Relaxed crystal structures

PbHfO3 (R3c), relaxed in PBEsol:
{"group": "R3c", "cell": {"a": 5.812, "c": 14.34}, "sites": [["Pb", "6a", 0, 0, 0.282], ["Hf", "6a", 0, 0, 0.0129], ["O", "18b", 0.1255, 0.3469, 0.0837]]}

PbHfO3 (Pna21), relaxed in r2SCAN:
{"group": "Pna2_1", "cell": {"a": 5.817, "b": 5.798, "c": 8.367}, "sites": [["Pb", "4a", 0.0247, 1.0096, 0.295], ["Hf", "4a", -0.0018, 0.4982, 0.0208], ["O", "4a", 0.4876, 0.0409, 0.2606], ["O", "4a", 0.2874, 0.7136, 0.0136], ["O", "4a", 0.2777, 0.7215, 0.4815]]}

Pb2WO5 (Cc), relaxed in r2SCAN:
{"group": "Cc", "cell": {"a": 13.188, "b": 5.703, "c": 7.953, "beta": 125.83}, "sites": [["Pb", "4a", 0.1587, 0.4906, 0.02], ["Pb", "4a", 0.8421, 0.5211, -0.0137], ["W", "4a", 0.0016, 0.0185, 0.0394], ["O", "4a", 0.001, 0.1257, 0.249], ["O", "4a", 0.0548, 0.2948, 0.6274], ["O", "4a", 0.9457, 0.7072, 0.3751], ["O", "4a", 0.167, 0.1023, 0.1346], ["O", "4a", 0.8342, 0.8956, 0.8664]]}

Pb2MoO5 (Cc), relaxed in r2SCAN:
{"group": "Cc", "cell": {"a": 13.173, "b": 5.669, "c": 8.124, "beta": 126.54}, "sites": [["Pb", "4a", 0.1587, 0.4942, 0.02], ["Pb", "4a", 0.8424, 0.5262, -0.0194], ["Mo", "4a", 0.001, 0.0254, 0.0372], ["O", "4a", 0.0004, 0.1388, 0.2376], ["O", "4a", 0.0509, 0.2941, 0.6187], ["O", "4a", 0.9432, 0.7094, 0.3664], ["O", "4a", 0.1659, 0.0975, 0.1264], ["O", "4a", 0.8311, 0.8993, 0.86]]}

Pb2WO5 (Cc), relaxed in PBEsol:
{"group": "Cc", "cell": {"a": 13.021, "b": 5.687, "c": 7.792, "beta": 125.08}, "sites": [["Pb", "4a", 0.1587, 0.4895, 0.018], ["Pb", "4a", 0.8429, 0.5202, -0.0046], ["W", "4a", 0.002, 0.0166, 0.0399], ["O", "4a", 0.0017, 0.1276, 0.2556], ["O", "4a", 0.0543, 0.2972, 0.6329], ["O", "4a", 0.9467, 0.7062, 0.3758], ["O", "4a", 0.1687, 0.0993, 0.1349], ["O", "4a", 0.8332, 0.8975, 0.8714]]}
